Relaxed crystal structures

La3MoO6 (P63/mcm), relaxed in r2SCAN:
{"group": "P6_3/mcm", "cell": {"a": 6.008, "c": 11.935}, "sites": [["La", "2a", 0, 0, 0.25], ["La", "4d", "1/3", "2/3", 0], ["Mo", "2b", 0, 0, 0], ["O", "12k", 0.2915, 0, 0.1004]]}

La3MoO6 (P21/c), relaxed in r2SCAN:
{"group": "P2_1/n", "cell": {"a": 5.857, "b": 6.124, "c": 8.467, "beta": 88.95}, "sites": [["Mo", "2a", 0, 0, 0], ["La", "2d", 0, 0, 0.5], ["La", "4e", 0.5187, 0.9455, 0.2484], ["O", "4e", 0.1334, 0.0647, 0.2312], ["O", "4e", 0.7066, 0.1831, 0.0641], ["O", "4e", 0.1748, 0.2918, 0.9275]]}

La3MoO6 (C2/m), relaxed in r2SCAN:
{"group": "C2/m", "cell": {"a": 12.271, "b": 6.197, "c": 8.902, "beta": 104.65}, "sites": [["Mo", "4g", 0, 0.1816, 0], ["La", "4i", 0.2468, 0.5, 0.157], ["La", "4i", 0.9442, 0.5, 0.2813], ["La", "4i", 0.1784, 0, 0.4038], ["O", "8j", 0.0874, 0.2658, 0.2139], ["O", "8j", 0.1353, 0.2687, 0.9299], ["O", "8j", 0.3312, 0.2464, 0.3893]]}

La3MoO6 (C2), relaxed in r2SCAN:
{"group": "C2", "cell": {"a": 12.501, "b": 6.065, "c": 8.852, "beta": 96.09}, "sites": [["Mo", "2a", 0, 0.186, 0], ["Mo", "2a", 0, 0.8201, 0], ["La", "4c", 0.2232, 0.4758, 0.132], ["La", "4c", 0.9358, 0.5339, 0.3021], ["La", "4c", 0.1281, 0.0149, 0.4087], ["O", "4c", 0.0693, 0.2706, 0.1983], ["O", "4c", 0.0795, 0.7492, 0.2094], ["O", "4c", 0.1437, 0.2605, 0.9136], ["O", "4c", 0.1349, 0.7315, 0.9221], ["O", "4c", 0.2769, 0.2726, 0.3823], ["O", "2b", 0, 0.2601, 0.5], ["O", "2b", 0, 0.7696, 0.5]]}

La3MoO6 (P-1), relaxed in r2SCAN:
{"group": "P-1", "cell": {"a": 7.233, "b": 7.115, "c": 6.878, "alpha": 101.05, "beta": 100.11, "gamma": 97.29}, "sites": [["Mo", "2i", 0.1354, 0.0774, 0.9795], ["La", "2i", 0.2744, 0.5642, 0.1291], ["La", "2i", 0.1146, 0.2864, 0.5538], ["La", "2i", 0.5871, 0.1965, 0.268], ["O", "2i", 0.2618, 0.2401, 0.2538], ["O", "2i", 0.151, 0.989, 0.6899], ["O", "2i", 0.0492, 0.3133, 0.9073], ["O", "2i", 0.3258, 0.8917, 0.0453], ["O", "2i", 0.3938, 0.4925, 0.7959], ["O", "2i", 0.8194, 0.3915, 0.5452]]}

La3MoO6 (C2/m), relaxed in r2SCAN:
{"group": "C2/m", "cell": {"a": 12.276, "b": 6.062, "c": 9.214, "beta": 102.21}, "sites": [["Mo", "4g", 0, 0.2077, 0], ["La", "4i", 0.2393, 0.5, 0.1827], ["La", "4i", 0.9536, 0.5, 0.2913], ["La", "4i", 0.1765, 0, 0.4043], ["O", "8j", 0.0881, 0.2563, 0.2243], ["O", "4i", 0.117, 0, 0.9471], ["O", "4i", 0.1007, 0.5, 0.9557], ["O", "8j", 0.3289, 0.2461, 0.384]]}

La3MoO6 (P-1), relaxed in r2SCAN:
{"group": "P-1", "cell": {"a": 7.361, "b": 6.999, "c": 6.929, "alpha": 101.48, "beta": 103.21, "gamma": 96.51}, "sites": [["Mo", "2i", 0.121, 0.0868, 0.9662], ["La", "2i", 0.2864, 0.595, 0.1019], ["La", "2i", 0.174, 0.2543, 0.553], ["La", "2i", 0.56, 0.1424, 0.2896], ["O", "2i", 0.2439, 0.2833, 0.2271], ["O", "2i", 0.1255, 0.9572, 0.6729], ["O", "2i", 0.0211, 0.3054, 0.8472], ["O", "2i", 0.3228, 0.9282, 0.0334], ["O", "2i", 0.3622, 0.5443, 0.7931], ["O", "2i", 0.5196, 0.8118, 0.3886]]}

La3AuO6 (P-1), no spin, relaxed in r2SCAN:
{"group": "P-1", "cell": {"a": 7.102, "b": 7.002, "c": 7.185, "alpha": 99.41, "beta": 100.95, "gamma": 97.36}, "sites": [["Au", "2i", 0.1924, 0.1419, 0.9588], ["La", "2i", 0.2431, 0.6277, 0.1785], ["La", "2i", 0.1385, 0.277, 0.5149], ["La", "2i", 0.5797, 0.1234, 0.2996], ["O", "2i", 0.3007, 0.3004, 0.2267], ["O", "2i", 0.0917, 0.9941, 0.6896], ["O", "2i", 0.1101, 0.3829, 0.87], ["O", "2i", 0.3036, 0.9075, 0.0315], ["O", "2i", 0.8187, 0.3782, 0.5109], ["O", "2i", 0.5365, 0.8147, 0.3942]]}

La3MoO6 (C2/m), relaxed in r2SCAN:
{"group": "C2/m", "cell": {"a": 12.831, "b": 5.851, "c": 9.219, "beta": 101.34}, "sites": [["Mo", "4i", 0.971, 0, 0.1049], ["La", "4i", 0.21, 0.5, 0.1526], ["La", "4i", 0.9161, 0.5, 0.2586], ["La", "4i", 0.1712, 0, 0.4227], ["O", "8j", 0.0612, 0.238, 0.2334], ["O", "8j", 0.1429, 0.2388, 0.9329], ["O", "8j", 0.3001, 0.2505, 0.3629]]}

La3MoO6 (P1), relaxed in r2SCAN:
{"group": "P1", "cell": {"a": 7.274, "b": 6.999, "c": 6.914, "alpha": 100.1, "beta": 100.65, "gamma": 97.58}, "sites": [["Mo", "1a", 0.136, 0.079, 0.974], ["Mo", "1a", 0.8694, 0.9197, 0.0289], ["La", "1a", 0.2793, 0.5851, 0.1522], ["La", "1a", 0.7544, 0.411, 0.8544], ["La", "1a", 0.1297, 0.2635, 0.5265], ["La", "1a", 0.8949, 0.7095, 0.4507], ["La", "1a", 0.5848, 0.2046, 0.2891], ["La", "1a", 0.437, 0.8946, 0.7206], ["O", "1a", 0.2565, 0.2581, 0.2328], ["O", "1a", 0.729, 0.7495, 0.7632], ["O", "1a", 0.1211, 0.9787, 0.6842], ["O", "1a", 0.8596, 0.0108, 0.3173], ["O", "1a", 0.0829, 0.3339, 0.8871], ["O", "1a", 0.9599, 0.681, 0.1093], ["O", "1a", 0.3311, 0.906, 0.0344], ["O", "1a", 0.6908, 0.1117, 0.9748], ["O", "1a", 0.8441, 0.4002, 0.5329], ["O", "1a", 0.221, 0.6215, 0.4809], ["O", "1a", 0.4769, 0.1885, 0.6054], ["O", "1a", 0.5949, 0.5111, 0.1789]]}

La3MoO6 (P-1), relaxed in r2SCAN:
{"group": "P-1", "cell": {"a": 7.199, "b": 5.706, "c": 9.048, "alpha": 90.5, "beta": 98.35, "gamma": 67.05}, "sites": [["Mo", "2i", 0.1626, 0.9222, 0.0498], ["La", "2i", 0.4371, 0.2971, 0.1391], ["La", "2i", 0.8975, 0.5136, 0.2765], ["La", "2i", 0.2545, 0.8156, 0.4335], ["O", "2i", 0.1993, 0.1304, 0.2233], ["O", "2i", 0.1554, 0.6696, 0.2074], ["O", "2i", 0.2825, 0.0949, 0.9257], ["O", "2i", 0.286, 0.61, 0.9396], ["O", "2i", 0.5925, 0.4662, 0.354], ["O", "2i", 0.0459, 0.2283, 0.5186]]}

La3MoO6 (P21/m), relaxed in r2SCAN:
{"group": "P2_1/m", "cell": {"a": 9.17, "b": 5.83, "c": 13.048, "beta": 102.55}, "sites": [["Mo", "2e", 0.8808, 0.25, 0.1449], ["Mo", "2e", 0.6696, 0.25, 0.2078], ["La", "2e", 0.2074, 0.25, 0.3495], ["La", "2e", 0.3694, 0.25, -0.0136], ["La", "2e", 0.9564, 0.25, 0.902], ["La", "2e", 0.6396, 0.25, 0.473], ["La", "2e", 0.0655, 0.25, 0.5981], ["La", "2e", 0.4926, 0.25, 0.7265], ["O", "4f", 0.0061, 0.0142, 0.2277], ["O", "4f", 0.8474, 0.0083, 0.0236], ["O", "4f", 0.7109, 0.0093, 0.3119], ["O", "4f", 0.5204, 0.0168, 0.1194], ["O", "4f", 0.1417, 0.0028, 0.4686], ["O", "4f", 0.4191, -0.0028, 0.3854]]}

La3MoO6 (R-3), relaxed in r2SCAN:
{"group": "R-3", "cell": {"a": 10.155, "c": 10.943}, "sites": [["Mo", "3a", 0, 0, 0], ["Mo", "3b", 0, 0, 0.5], ["La", "18f", 0.0433, 0.2674, 0.1943], ["O", "18f", 0.035, 0.2039, 0.4037], ["O", "18f", 0.1875, 0.159, 0.1066]]}

La3MoO6 (P-1), relaxed in r2SCAN:
{"group": "P-1", "cell": {"a": 7.096, "b": 7.02, "c": 7.198, "alpha": 99.15, "beta": 100.7, "gamma": 97.7}, "sites": [["Mo", "2i", 0.1861, 0.1422, 0.9601], ["La", "2i", 0.244, 0.6281, 0.1777], ["La", "2i", 0.1386, 0.2778, 0.515], ["La", "2i", 0.58, 0.1258, 0.3021], ["O", "2i", 0.2969, 0.3015, 0.2256], ["O", "2i", 0.0906, 0.995, 0.6931], ["O", "2i", 0.1144, 0.386, 0.8719], ["O", "2i", 0.3033, 0.9145, 0.0352], ["O", "2i", 0.8202, 0.3757, 0.5114], ["O", "2i", 0.537, 0.817, 0.3962]]}
